Relaxed point defects in In2AsP (P-4m2)

Each is one defect in a periodic cell, named by the atoms that it adds and removes. Nearby atoms may have rearranged, and its site needn't be the most stable one. Unless it was free, the lattice is the bulk crystal's, which may come from another functional.

One P vacancy (As12In24P11, charge +3), relaxed in r2SCAN+rVV10:
47
Lattice="-4.2312 -8.4625 -5.9804 4.2312 -8.4625 5.9804 -8.4625 4.2312 5.9804" pbc="T T T"
P -6.426 -6.361 -2.968
In -2.124 -12.716 -1.568
In -6.377 -8.508 -1.58
In -6.372 -4.209 -1.605
In -2.103 -8.921 -1.227
In -2.115 -3.764 -1.208
As -4.214 -12.683 -0.006
As -4.286 -8.434 -0.004
As -8.483 -4.273 -0.022
As -4.302 -4.256 0.014
In -0.484 -14.815 1.206
In -7.98 -2.106 1.233
In -4.257 -10.583 1.533
In -8.389 -6.374 1.53
In -0.038 -10.568 1.597
In -4.188 -6.355 1.577
In -0.024 -6.352 1.586
In -4.198 -2.108 1.554
In -0.006 -2.135 1.585
P -6.375 -10.572 2.948
P -10.538 -6.38 2.932
P -2.154 -10.546 2.991
P -6.318 -6.372 2.985
P -2.109 -6.335 3.015
P -2.104 -2.151 2.995
P -6.288 -2.119 3.056
In -6.351 -12.641 4.392
In -6.344 -8.502 4.391
In -2.109 -8.441 4.438
In 2.086 -8.423 4.418
In -6.305 -4.291 4.42
In -6.311 0.052 4.416
In -2.108 -4.236 4.467
As -0.005 -8.468 5.988
As -8.44 -8.398 5.958
As -4.261 -8.403 5.973
As -8.39 -4.221 6.004
As -4.227 -4.23 5.98
As -8.392 -0.025 5.999
As -4.225 0 5.968
As -8.45 4.16 5.951
In -4.198 -6.306 7.533
In -0.065 -6.336 7.496
In -4.255 -2.114 7.487
P -6.342 -6.302 8.934
P -2.125 -6.318 8.981
P -6.342 -2.109 8.951

One P vacancy (As12In24P11, charge -3), relaxed in r2SCAN+rVV10:
47
Lattice="-4.2312 -8.4625 -5.9804 4.2312 -8.4625 5.9804 -8.4625 4.2312 5.9804" pbc="T T T"
In -3.778 -6.514 -4.149
P -6.29 -6.33 -3.011
P -2.138 -10.369 -2.881
In -1.842 -4.904 -1.804
In -2.319 -7.925 -1.627
In -2.056 -12.621 -1.529
In -6.385 -8.41 -1.525
In -6.355 -4.241 -1.479
As -4.064 -4.282 -0.162
As -0.11 -8.477 -0.032
As -8.498 -8.393 0.039
As 0.011 -12.853 0.071
As -4.297 -8.509 0.061
As -8.492 -4.054 0.097
In 0.048 -10.639 1.481
In 0.072 -6.362 1.512
In -4.283 -6.315 1.496
In -4.234 -2.196 1.478
In 0.042 -2.082 1.545
In -4.245 -10.624 1.575
In -8.537 -6.228 1.569
In -8.862 -1.834 1.743
P -2.105 -6.304 2.925
P -6.398 -2.109 2.889
P 2.123 -10.823 3.006
P -6.358 -10.594 3.024
P -2.091 -10.606 2.968
P 2.128 -6.367 3.03
P -6.384 -6.303 2.988
P -2.129 -2.082 2.979
In -2.088 -8.437 4.347
In 2.135 -8.616 4.386
In -6.426 -4.163 4.431
In -2.127 -4.214 4.415
In -6.35 -0.039 4.414
In -6.346 -12.741 4.478
In -6.375 -8.424 4.454
As 0.011 -8.497 5.943
As -4.179 -8.407 5.883
As 4.198 -8.445 5.966
As 0.002 -4.255 5.963
As -4.265 -4.185 5.964
As -8.444 0.009 6
In 0.051 -6.383 7.523
In -4.266 -6.341 7.49
In -4.232 -2.083 7.538
P -2.11 -6.363 8.939

One P vacancy (As12In24P11, charge +1), loosely relaxed in r2SCAN+rVV10:
47
Lattice="-4.2312 -8.4625 -5.9804 4.2312 -8.4625 5.9804 -8.4625 4.2312 5.9804" pbc="T T T"
P -6.323 -6.315 -2.945
In -2.12 -4.352 -1.705
In -6.361 -8.469 -1.558
In -2.13 -8.48 -1.599
In -2.102 -12.711 -1.509
In -6.362 -4.186 -1.494
As -4.187 -4.269 -0.054
As -4.231 -12.687 -0.007
As -4.229 -8.437 -0.04
As -12.636 -4.218 0.034
As -8.501 -4.198 0.052
In -4.206 -10.571 1.517
In -0.011 -10.55 1.55
In -8.455 -6.357 1.525
In -4.232 -6.345 1.538
In -0.015 -6.348 1.545
In -4.236 -2.134 1.497
In -0.049 -2.148 1.505
In 0.074 -14.783 1.632
In -8.556 -2.089 1.632
P -10.595 -6.365 2.933
P -6.327 -10.56 2.965
P -2.122 -10.559 2.998
P -2.13 -6.362 3.009
P -6.346 -6.345 2.98
P -6.364 -2.126 2.991
P -2.14 -2.127 2.978
In -6.327 -12.68 4.412
In -6.334 -8.456 4.418
In -6.336 -4.237 4.434
In -2.121 -4.238 4.43
In -6.339 0 4.431
In -2.132 -8.472 4.469
In 2.135 -8.445 4.485
As -8.481 -4.211 5.935
As -8.502 -0.039 5.908
As -4.266 -8.454 6.023
As 0.002 -8.457 5.989
As -8.417 -8.445 6.009
As -4.227 -4.218 5.978
As -4.23 -0.002 5.971
In -4.213 -6.316 7.523
In 0.032 -6.334 7.519
In -4.224 -2.109 7.519
P -6.337 -6.345 8.962
P -2.087 -6.341 8.97
P -6.342 -2.118 8.962

One P vacancy (As12In24P11, charge -1), relaxed in r2SCAN+rVV10:
47
Lattice="-4.2312 -8.4625 -5.9804 4.2312 -8.4625 5.9804 -8.4625 4.2312 5.9804" pbc="T T T"
As -4.233 -8.457 -5.955
In -4.099 -6.621 -3.998
P -2.104 -10.626 -2.967
P -6.446 -6.297 -2.896
In -1.828 -4.443 -1.986
In -2.459 -8.27 -1.916
In -6.407 -8.456 -1.522
In -2.045 -12.77 -1.445
In -6.38 -4.165 -1.414
As -0.227 -8.439 -0.228
As -4.022 -4.312 -0.226
As -4.274 -8.478 0
As -8.469 -8.419 0.06
As 0.07 -12.894 0.182
As -8.506 -4.008 0.22
In -0.061 -10.568 1.419
In -4.137 -2.207 1.419
In -4.234 -10.592 1.548
In -0.018 -6.41 1.467
In -4.236 -6.32 1.485
In 0.051 -2.174 1.483
In -8.455 -6.267 1.567
In -8.613 -1.81 1.929
P -6.233 -2.131 2.941
P -2.078 -2.094 2.949
P -6.338 -10.572 3.017
P -2.118 -10.573 2.986
P 2.092 -6.373 2.964
P -6.328 -6.343 3.006
P -2.12 -6.334 2.961
In 2.122 -8.493 4.434
In -2.109 -8.447 4.411
In -6.396 -4.204 4.439
In -2.106 -4.208 4.393
In -6.291 -0.038 4.436
In -6.306 -12.677 4.512
In -6.338 -8.458 4.497
As -4.231 -4.166 5.946
As -8.461 -0.052 5.91
As 0.003 -8.473 5.974
As -4.187 -8.428 5.998
As -0.009 -4.248 5.982
In -0.032 -6.359 7.543
In -4.22 -6.274 7.483
In -4.223 -2.097 7.55
P -6.387 -6.326 8.861
P -2.131 -6.334 9.014

One P vacancy (As12In24P11, charge +2, atomic moments summing to 0.4 μB), relaxed in r2SCAN+rVV10:
47
Lattice="-4.2312 -8.4625 -5.9804 4.2312 -8.4625 5.9804 -8.4625 4.2312 5.9804" pbc="T T T"
P -6.405 -6.34 -2.942
In -6.363 -8.492 -1.556
In -2.119 -12.697 -1.541
In -6.364 -4.194 -1.543
In -2.108 -4.113 -1.472
In -2.105 -8.643 -1.425
As -4.224 -12.686 -0.005
As -4.255 -8.433 -0.012
As -4.246 -4.259 -0.013
As -8.495 -4.25 0.004
In -0.32 -14.802 1.346
In -8.21 -2.103 1.407
In -4.223 -10.577 1.522
In -8.425 -6.368 1.533
In -4.198 -2.121 1.521
In -0.024 -10.55 1.574
In -4.214 -6.345 1.562
In -0.007 -6.347 1.578
In -0.023 -2.145 1.555
P -10.563 -6.354 2.943
P -6.348 -10.567 2.952
P -2.134 -10.556 2.996
P -6.335 -6.356 2.987
P -2.118 -6.349 3.01
P -6.293 -2.122 3.031
P -2.115 -2.137 2.995
In -6.343 -12.662 4.392
In -6.339 -8.482 4.397
In 2.102 -8.448 4.448
In -6.318 -4.263 4.433
In -2.114 -4.24 4.45
In -6.32 0.024 4.431
In -2.116 -8.457 4.451
As -0.003 -8.462 5.991
As -8.433 -8.403 5.971
As -4.262 -8.421 5.989
As -8.422 -4.209 5.984
As -4.225 -4.225 5.983
As -8.432 -0.03 5.972
As -4.225 -0.003 5.977
As -8.434 4.184 5.971
In -4.217 -6.313 7.53
In -0.032 -6.336 7.508
In -4.244 -2.115 7.508
P -6.342 -6.333 8.952
P -2.119 -6.336 8.976
P -6.337 -2.113 8.976

One P vacancy (As12In24P11, charge -2, atomic moments summing to 0.6 μB), relaxed in r2SCAN+rVV10:
47
Lattice="-4.2312 -8.4625 -5.9804 4.2312 -8.4625 5.9804 -8.4625 4.2312 5.9804" pbc="T T T"
As -4.225 -8.34 -5.866
In -4.033 -6.387 -3.897
P -6.46 -6.305 -2.896
In -2.037 -4.524 -2.142
In -2.267 -8.235 -2.026
In -2.06 -12.741 -1.491
In -6.359 -8.463 -1.525
In -6.39 -4.187 -1.414
As -0.18 -8.445 -0.199
As -4.059 -4.289 -0.184
As -0.124 -4.281 -0.165
As -4.169 -8.473 -0.078
As -8.455 -8.452 0.038
As 0.039 -12.838 0.124
As -8.498 -4.046 0.205
In -0.04 -10.547 1.432
In -0.023 -6.372 1.441
In 0.033 -2.166 1.422
In -4.22 -10.562 1.526
In -4.228 -6.343 1.465
In -4.143 -2.195 1.453
In -8.447 -6.306 1.552
In -8.654 -1.974 2.031
P -10.583 -6.426 2.948
P -2.06 -2.107 2.95
P -6.324 -10.565 3.014
P -2.116 -10.583 2.992
P -2.118 -6.355 2.968
P 2.082 -6.365 2.954
P -6.313 -6.348 2.997
P -6.219 -2.132 2.967
In -2.135 -8.465 4.439
In -2.095 -4.223 4.396
In -6.336 -12.663 4.536
In 2.148 -8.457 4.474
In -6.324 -8.449 4.508
In -6.365 -4.211 4.452
In -6.334 -0.039 4.462
As -0.004 -8.465 5.986
As -4.208 -4.203 5.967
As 0 -4.25 5.988
As -4.202 -8.521 6.07
In -4.239 -6.322 7.505
In -0.051 -6.356 7.567
In -4.218 -2.11 7.557
P -6.392 -6.289 8.893
P -2.153 -6.328 9.039

One P vacancy (As12In24P11, charge -4, atomic moments summing to 0.6 μB), relaxed in r2SCAN+rVV10:
47
Lattice="-4.2312 -8.4625 -5.9804 4.2312 -8.4625 5.9804 -8.4625 4.2312 5.9804" pbc="T T T"
In -3.719 -6.406 -4.083
P -6.281 -6.354 -3.034
P -2.119 -10.453 -2.922
In -2.03 -4.798 -1.87
In -2.189 -7.93 -1.802
In -2.058 -12.639 -1.548
In -6.339 -8.419 -1.524
In -6.354 -4.278 -1.506
As -4.119 -4.24 -0.1
As -0.014 -16.84 0.035
As -4.194 -8.495 -0.007
As -0.103 -8.466 -0.046
As -8.481 -8.429 0.014
As -0.07 -4.217 -0.029
As -0.001 -12.828 0.062
As -8.463 -4.107 0.069
In 0.039 -10.608 1.48
In -8.512 -6.273 1.55
In -4.265 -6.331 1.482
In 0.051 -6.344 1.488
In -4.249 -2.162 1.526
In 0.059 -2.089 1.512
In -4.244 -10.582 1.556
In -8.95 -2.009 1.85
P -2.104 -6.323 2.94
P -6.411 -2.1 2.91
P 2.106 -10.716 3.007
P -6.353 -10.588 3.029
P -2.097 -10.609 2.976
P 2.116 -6.358 3.007
P -6.36 -6.314 2.988
P -2.102 -2.087 2.977
In 2.159 -8.557 4.414
In -2.121 -8.453 4.392
In -6.408 -4.162 4.432
In -2.108 -4.218 4.412
In -6.387 -0.04 4.438
In -6.35 -12.737 4.494
In -6.358 -8.42 4.483
As -4.194 -8.504 5.971
As 0.01 -8.481 5.953
As 0.011 -4.251 5.977
As -4.244 -4.208 5.965
In -4.277 -6.37 7.492
In 0.033 -6.379 7.548
In -4.224 -2.097 7.539
P -2.133 -6.361 8.956

One As vacancy (As11In24P12, charge +3), relaxed in r2SCAN+rVV10:
47
Lattice="-4.2312 -8.4625 -5.9804 4.2312 -8.4625 5.9804 -8.4625 4.2312 5.9804" pbc="T T T"
P -6.4 -6.356 -2.944
In -2.138 -12.714 -1.494
In -6.326 -8.465 -1.492
In -2.134 -8.465 -1.487
In -6.39 -4.207 -1.498
In -2.166 -4.213 -1.495
As -4.249 -12.667 0.008
As -4.233 -8.447 0.031
As -4.268 -4.264 0.023
As -8.512 -4.235 0.084
In -4.203 -10.557 1.54
In -0.032 -10.596 1.505
In -8.452 -6.407 1.548
In -0.025 -6.326 1.497
In -4.254 -2.166 1.539
In -8.455 -2.055 1.535
In -4.231 -6.356 1.585
In 0.001 -2.458 1.827
In -0.006 -14.454 1.851
P -2.108 -10.591 3
P -6.367 -10.543 2.965
P -10.536 -6.343 3.038
P -6.357 -6.35 2.994
P -2.095 -6.332 2.987
P -10.533 -2.122 3.036
P -6.358 -2.116 2.981
P -2.158 -2.093 3.014
In 1.771 -8.467 4.127
In -5.997 -12.699 4.159
In -2.083 -8.455 4.408
In -6.273 -8.445 4.428
In -6.373 -4.232 4.411
In -2.13 -4.247 4.45
In -6.294 -0.015 4.41
As -8.424 -8.506 5.933
As -4.259 -4.224 5.943
As -8.446 0.046 5.916
As 0.032 -8.489 6.01
As -4.182 -8.448 5.963
As -8.457 -4.232 5.982
As -4.229 -0.012 5.977
In -4.225 -6.319 7.458
In 0.018 -6.329 7.467
In -4.228 -2.14 7.471
P -6.332 -6.405 8.917
P -2.122 -6.385 8.919
P -6.337 -2.062 8.922

One As vacancy (As11In24P12, charge -3), relaxed in r2SCAN+rVV10:
47
Lattice="-4.2312 -8.4625 -5.9804 4.2312 -8.4625 5.9804 -8.4625 4.2312 5.9804" pbc="T T T"
In -3.988 -6.962 -4.64
P -2.234 -10.563 -3.058
P -6.23 -6.397 -3.11
In -2.08 -12.71 -1.615
In -2.053 -8.499 -1.551
In -6.394 -8.435 -1.557
In -6.382 -4.312 -1.589
In -2.069 -4.242 -1.519
As -8.598 -4.229 -0.131
As -0.001 -12.931 0.013
As -4.221 -8.437 -0.032
As -4.258 -4.199 -0.009
As 0.02 -8.488 0.053
As -0.015 -4.022 0.135
In -0.247 -1.515 1.385
In 0.028 -10.731 1.51
In -4.223 -10.573 1.501
In -8.541 -6.269 1.523
In -4.237 -6.326 1.53
In -8.46 -2.171 1.502
In -4.272 -2.049 1.546
In 0.076 -6.288 1.584
P -6.324 -10.516 2.932
P -2.099 -10.614 2.964
P -2.105 -6.359 2.982
P -6.383 -6.293 2.971
P -10.525 -2.134 3.026
P -6.381 -2.056 3.014
P -2.189 -2.128 3.036
P 2.15 -6.483 3.087
In -2.024 -8.495 4.44
In -6.373 -8.436 4.411
In -6.345 -4.193 4.449
In -2.115 -4.244 4.457
In -6.431 0.099 4.459
In -6.89 -12.433 4.661
In 2.667 -8.695 4.697
As -4.201 -8.485 5.936
As 0.144 -8.443 5.928
As 0.03 -4.258 5.97
As -4.233 -4.246 6.006
As -4.274 0.035 5.986
In -4.204 -6.406 7.542
In -4.255 -2.083 7.54
In -0.021 -6.376 7.576
P -6.345 -6.399 8.947
P -2.143 -6.207 9.056

One As vacancy (As11In24P12, charge +1), relaxed in r2SCAN+rVV10:
47
Lattice="-4.2312 -8.4625 -5.9804 4.2312 -8.4625 5.9804 -8.4625 4.2312 5.9804" pbc="T T T"
P -2.156 -10.55 -3.034
P -6.33 -6.396 -3.021
In -6.362 -4.253 -1.579
In -2.164 -4.264 -1.566
In -2.124 -12.668 -1.544
In -6.367 -8.472 -1.528
In -2.13 -8.478 -1.519
As -4.233 -12.679 0.011
As -4.255 -8.479 0.029
As -8.515 -4.244 -0.007
As -4.269 -4.24 0.004
As -0.025 -4.187 -0.017
In -0.015 -14.982 1.436
In -0.023 -1.969 1.44
In -4.238 -6.355 1.547
In -8.464 -2.119 1.535
In -4.247 -2.115 1.541
In -4.244 -10.591 1.581
In 0.027 -10.586 1.592
In -8.47 -6.348 1.551
In 0.026 -6.342 1.584
P -10.609 -2.167 2.944
P -2.108 -2.078 2.948
P -6.389 -10.575 3.028
P -2.107 -10.582 3.001
P -6.356 -6.342 2.994
P -2.106 -6.337 2.984
P -6.358 -2.117 2.986
In -2.05 -8.453 4.426
In -6.331 -8.443 4.445
In -6.343 -4.23 4.436
In -2.078 -4.212 4.402
In -6.368 -0.008 4.426
In -6.458 -12.688 4.486
In 2.269 -8.457 4.536
As -4.204 -4.213 5.945
As -8.454 -8.514 5.991
As -4.183 -8.471 5.965
As 0.072 -8.441 6.009
As -8.452 -4.234 5.991
As -4.256 0.009 5.977
In -4.219 -6.344 7.477
In -4.223 -2.109 7.496
In -0.016 -6.315 7.556
P -6.283 -6.345 9
P -2.162 -6.332 8.996
P -6.289 -2.111 9.007

One As vacancy (As11In24P12, charge -1), relaxed in r2SCAN+rVV10:
47
Lattice="-4.2312 -8.4625 -5.9804 4.2312 -8.4625 5.9804 -8.4625 4.2312 5.9804" pbc="T T T"
In -4.205 -6.89 -4.324
P -6.357 -6.359 -2.957
P -2.105 -10.567 -2.895
P -2.092 -6.335 -2.903
In -2.028 -12.727 -1.499
In -6.423 -8.453 -1.496
In -2.036 -8.453 -1.457
In -6.526 -4.237 -1.517
In -2.157 -4.198 -1.469
As -8.814 -4.226 -0.101
As -4.191 -12.705 0.001
As -4.242 -8.452 0.005
As -4.354 -4.211 0.029
As 0.066 -13.011 0.104
As 0.059 -8.459 0.099
As -0.039 -3.914 0.115
In 0.042 -10.73 1.537
In -4.231 -10.58 1.539
In -8.541 -6.28 1.53
In 0.029 -6.206 1.546
In -8.522 -2.143 1.502
In -4.228 -2.055 1.543
In -4.259 -6.347 1.566
In 0.009 -1.552 1.65
P -6.376 -10.569 2.926
P -2.088 -10.608 2.969
P -6.405 -6.34 2.988
P -2.097 -6.332 2.981
P -6.392 -2.087 2.966
P -2.132 -2.093 3.027
In -6.924 -12.708 4.325
In 2.708 -8.493 4.347
In -6.353 -8.495 4.417
In -1.889 -8.478 4.397
In -6.35 -4.211 4.426
In -2.088 -4.224 4.444
In -6.471 0.047 4.419
As -4.121 -8.528 5.855
As 0.349 -8.478 5.874
As -4.226 -4.24 5.968
As -4.329 0.057 5.963
In -4.216 -6.451 7.421
In 0.045 -6.399 7.486
In -4.247 -2.062 7.457
P -6.294 -6.408 8.923
P -2.122 -6.368 8.88
P -6.313 -2.1 8.961

One As vacancy (As11In24P12, charge +2, atomic moments summing to 0.4 μB), relaxed in r2SCAN+rVV10:
47
Lattice="-4.2312 -8.4625 -5.9804 4.2312 -8.4625 5.9804 -8.4625 4.2312 5.9804" pbc="T T T"
P -2.103 -10.554 -2.973
P -6.362 -6.377 -2.977
In -2.13 -12.683 -1.52
In -6.357 -8.465 -1.503
In -2.119 -8.469 -1.49
In -6.358 -4.231 -1.549
In -2.166 -4.244 -1.526
As -4.237 -12.676 0.011
As -4.244 -8.463 0.028
As 0.016 -8.462 0.022
As -8.478 -4.24 0.046
As -4.266 -4.248 0.019
In -0.009 -10.604 1.541
In -0.002 -6.32 1.538
In -8.458 -2.09 1.543
In -0.001 -14.779 1.628
In -4.219 -10.574 1.557
In -8.459 -6.376 1.557
In -4.233 -6.356 1.566
In -0.003 -2.159 1.629
In -4.246 -2.143 1.551
P -6.376 -10.553 2.988
P -2.107 -10.585 3
P -6.353 -6.347 2.996
P -2.101 -6.334 2.985
P -10.561 -2.146 3.005
P -6.358 -2.116 2.989
P -2.133 -2.083 2.994
In -6.166 -12.695 4.297
In 1.918 -8.463 4.269
In -2.074 -8.453 4.413
In -6.311 -8.444 4.439
In -6.36 -4.232 4.424
In -2.095 -4.23 4.423
In -6.343 -0.014 4.426
As -4.228 -4.221 5.938
As -8.441 -8.522 5.966
As -4.189 -8.469 5.963
As 0.023 -8.462 6.029
As -4.252 0.003 5.982
As -8.472 0.059 5.951
In -4.224 -6.335 7.457
In 0.002 -6.314 7.526
In -4.224 -2.127 7.476
P -6.314 -6.39 8.948
P -2.147 -6.369 8.952
P -6.315 -2.073 8.954

One As vacancy (As11In24P12, charge -2, atomic moments summing to 0.6 μB), relaxed in r2SCAN+rVV10:
47
Lattice="-4.2312 -8.4625 -5.9804 4.2312 -8.4625 5.9804 -8.4625 4.2312 5.9804" pbc="T T T"
In -4.174 -6.907 -4.404
P -2.141 -10.559 -2.956
P -6.337 -6.365 -3.002
P -2.086 -6.337 -2.924
In -2.051 -12.726 -1.552
In -2.04 -8.461 -1.492
In -6.413 -8.449 -1.518
In -6.454 -4.251 -1.532
In -2.116 -4.191 -1.499
As -8.704 -4.227 -0.109
As -4.194 -12.717 -0.01
As -4.233 -8.447 -0.01
As -4.297 -4.208 0.017
As 0.032 -13.001 0.068
As 0.045 -8.463 0.083
As -0.023 -3.929 0.112
In 0.042 -10.732 1.528
In -4.23 -10.583 1.52
In -8.527 -6.276 1.525
In -8.502 -2.152 1.504
In -4.249 -2.053 1.545
In -0.049 -1.506 1.55
In -4.251 -6.34 1.553
In 0.048 -6.218 1.555
P -6.353 -10.577 2.931
P -2.093 -10.609 2.96
P -6.395 -6.337 2.988
P -2.099 -6.339 2.976
P -6.391 -2.084 2.988
P -2.143 -2.097 3.012
In -6.369 -8.5 4.409
In -1.962 -8.483 4.416
In -6.351 -4.213 4.434
In -2.093 -4.224 4.438
In -6.447 0.062 4.428
In -6.892 -12.654 4.468
In 2.692 -8.539 4.528
As -4.171 -8.513 5.886
As 0.24 -8.476 5.887
As -4.224 -4.242 5.972
As -4.306 0.042 5.975
In -4.216 -6.432 7.463
In 0.005 -6.404 7.504
In -4.249 -2.079 7.492
P -6.312 -6.375 8.932
P -2.126 -6.32 8.933
P -6.317 -2.165 8.996

One As vacancy (As11In24P12, charge -4, atomic moments summing to 0.6 μB), relaxed in r2SCAN+rVV10:
47
Lattice="-4.2312 -8.4625 -5.9804 4.2312 -8.4625 5.9804 -8.4625 4.2312 5.9804" pbc="T T T"
P -2.208 -10.557 -3.062
P -6.273 -6.369 -3.087
P -2.141 -6.356 -3.008
In -2.077 -12.681 -1.606
In -2.068 -8.474 -1.583
In -6.377 -8.447 -1.591
In -6.381 -4.292 -1.568
In -2.05 -4.244 -1.559
As -8.578 -4.218 -0.109
As -0.016 -12.84 0.03
As -4.221 -8.456 -0.032
As 0.006 -8.477 0.032
As -8.476 -8.438 0
As -4.228 -4.208 -0.02
As -0.005 -4.095 0.101
In 0.098 -15.387 1.243
In -0.113 -1.528 1.253
In 0.044 -10.674 1.539
In -4.258 -10.585 1.527
In -8.516 -6.27 1.521
In -4.222 -6.334 1.52
In -8.486 -2.167 1.527
In -4.243 -2.068 1.545
In 0.073 -6.3 1.571
P -6.337 -10.585 3.004
P -2.111 -10.599 2.968
P 2.12 -10.553 3.025
P -2.105 -6.358 2.993
P -6.36 -6.312 2.972
P -6.367 -2.089 3.004
P -2.113 -2.124 2.97
P 2.139 -6.45 3.082
In -6.394 -8.456 4.42
In -2.112 -4.212 4.439
In -2.058 -8.492 4.464
In -6.337 -4.209 4.457
In -6.411 0.056 4.455
In -6.918 -12.58 4.753
In 2.692 -8.569 4.776
As 0.123 -8.467 5.918
As -4.234 -8.475 5.961
As 0.022 -4.264 5.975
As -4.224 -4.242 6.016
In -4.221 -6.395 7.574
In -0.034 -6.407 7.56
In -4.243 -2.08 7.566
P -2.127 -6.255 9.047

One In vacancy (As12In23P12, charge -3), relaxed in r2SCAN+rVV10:
47
Lattice="-4.2312 -8.4625 -5.9804 4.2312 -8.4625 5.9804 -8.4625 4.2312 5.9804" pbc="T T T"
P -2.306 -6.351 -3.185
P -6.173 -6.339 -3.177
P -2.134 -10.581 -2.982
In -2.097 -8.353 -1.652
In -2.1 -4.349 -1.652
In -6.353 -8.346 -1.646
In -6.377 -4.342 -1.634
In -1.967 -12.662 -1.453
As -4.232 -4.237 -0.056
As -8.441 -8.465 -0.005
As -4.227 -8.47 -0.049
As -0.024 -8.479 0.004
As -8.464 -4.209 -0.018
As -0.024 -4.226 0.003
As -0.001 -16.604 0.233
As 0.001 -13.022 0.234
In -0.004 -10.709 1.441
In 0.014 -1.995 1.433
In -4.252 -10.577 1.537
In -4.24 -6.353 1.504
In -8.486 -6.323 1.538
In -4.214 -2.119 1.502
In 0.041 -6.349 1.553
In -8.539 -2.123 1.607
P -6.347 -10.582 3.031
P -2.113 -10.595 2.971
P 2.084 -10.584 2.998
P -6.349 -6.358 2.994
P -2.115 -6.348 2.981
P 2.126 -6.349 3.045
P -6.333 -2.113 2.973
P -2.096 -2.098 2.966
In -2.11 -8.487 4.431
In -6.363 -4.227 4.436
In -2.093 -4.208 4.424
In -6.357 0.001 4.447
In -6.485 -12.711 4.544
In -6.49 -8.455 4.533
In 2.268 -8.498 4.523
As -4.245 -8.484 5.967
As 0.023 -8.437 5.966
As 0.023 -4.25 5.976
As -4.226 -4.233 5.984
In -4.258 -6.376 7.535
In 0.055 -6.345 7.607
In -4.23 -2.109 7.553
P -2.135 -6.335 8.982

One In vacancy (As12In23P12, charge -2, atomic moments summing to 0.6 μB), relaxed in r2SCAN+rVV10:
47
Lattice="-4.2312 -8.4625 -5.9804 4.2312 -8.4625 5.9804 -8.4625 4.2312 5.9804" pbc="T T T"
P -2.305 -6.352 -3.192
P -6.159 -6.349 -3.2
P -2.113 -10.57 -2.963
In -6.356 -8.334 -1.642
In -2.096 -8.34 -1.637
In -6.369 -4.357 -1.639
In -2.109 -4.36 -1.634
In -2.004 -12.686 -1.468
As -4.229 -8.465 -0.057
As -4.24 -4.241 -0.053
As -8.44 -8.461 -0.004
As -0.018 -8.501 0.007
As -8.447 -4.205 -0.014
As -0.026 -4.196 0.004
As -0.002 -16.632 0.175
As 0.002 -13.026 0.191
In 0.006 -10.711 1.503
In -4.235 -10.575 1.515
In -4.251 -6.36 1.507
In -8.482 -6.323 1.535
In 0.019 -6.347 1.549
In -4.221 -2.123 1.505
In 0.011 -2 1.519
In -8.531 -2.12 1.616
P -6.332 -10.576 3.002
P -2.115 -10.606 2.975
P 2.105 -10.593 3.017
P -6.357 -6.359 2.999
P -2.124 -6.35 2.975
P 2.117 -6.344 3.013
P -6.333 -2.11 2.979
P -2.112 -2.093 2.981
In -2.114 -8.483 4.429
In -6.358 -4.229 4.436
In -2.095 -4.219 4.426
In -6.434 -12.678 4.52
In -6.46 -8.47 4.513
In 2.205 -8.461 4.508
In -6.352 0.004 4.454
As -4.239 -8.488 5.971
As 0.001 -8.433 5.981
As 0.016 -4.259 5.976
As -4.225 -4.235 5.979
In -4.251 -6.371 7.529
In -4.224 -2.11 7.539
In 0.049 -6.338 7.626
P -2.145 -6.332 8.993

One interstitial P atom (As12In24P13, charge +1), loosely relaxed in r2SCAN+rVV10:
49
Lattice="-4.2312 -8.4625 -5.9804 4.2312 -8.4625 5.9804 -8.4625 4.2312 5.9804" pbc="T T T"
P -2.164 -10.724 -2.991
P -2.404 -6.619 -2.99
P -6.613 -6.235 -2.84
In -2.122 -4.361 -1.677
In -2.145 -12.82 -1.541
In -2.198 -8.689 -1.489
In -6.382 -8.429 -1.537
In -6.456 -4.045 -1.438
As -4.233 -4.252 -0.063
As -0.047 -12.763 0.029
As -4.294 -8.47 0.031
As -0.038 -8.493 -0.035
As -8.453 -8.41 0.047
As -0.056 -0.007 0.013
As -8.689 -4.271 0.148
P -9.998 -2.472 0.976
In 0.062 -6.315 1.422
In -7.788 -1.472 1.375
In -0.046 -10.617 1.503
In -4.257 -6.334 1.536
In 0.007 -2.155 1.474
In -4.078 -2.126 1.465
In -0.359 -14.834 1.627
In -4.285 -10.584 1.551
In -8.453 -6.398 1.688
P -2.051 -6.187 2.826
P -6.363 -10.634 3.02
P -2.147 -10.505 2.964
P -6.111 -2.114 3.043
P -2.052 -2.057 2.975
P -6.323 -6.431 3.053
In -1.923 -8.286 4.201
In -6.447 -12.806 4.37
In 2.122 -8.569 4.392
In -6.386 -4.29 4.418
In -2.113 -4.179 4.403
In -6.281 0.038 4.445
In -6.333 -8.599 4.547
As -4.032 -8.069 5.685
As 0.023 -8.451 5.939
As -4.247 -4.101 5.923
As -8.463 -0.006 5.851
As -0.025 -4.219 5.971
In -0.099 -6.333 7.473
In -4.292 -6.186 7.455
In -4.238 -2.067 7.545
P -6.379 -6.435 8.894
P -2.205 -6.404 8.888
P -6.364 -2.206 8.944
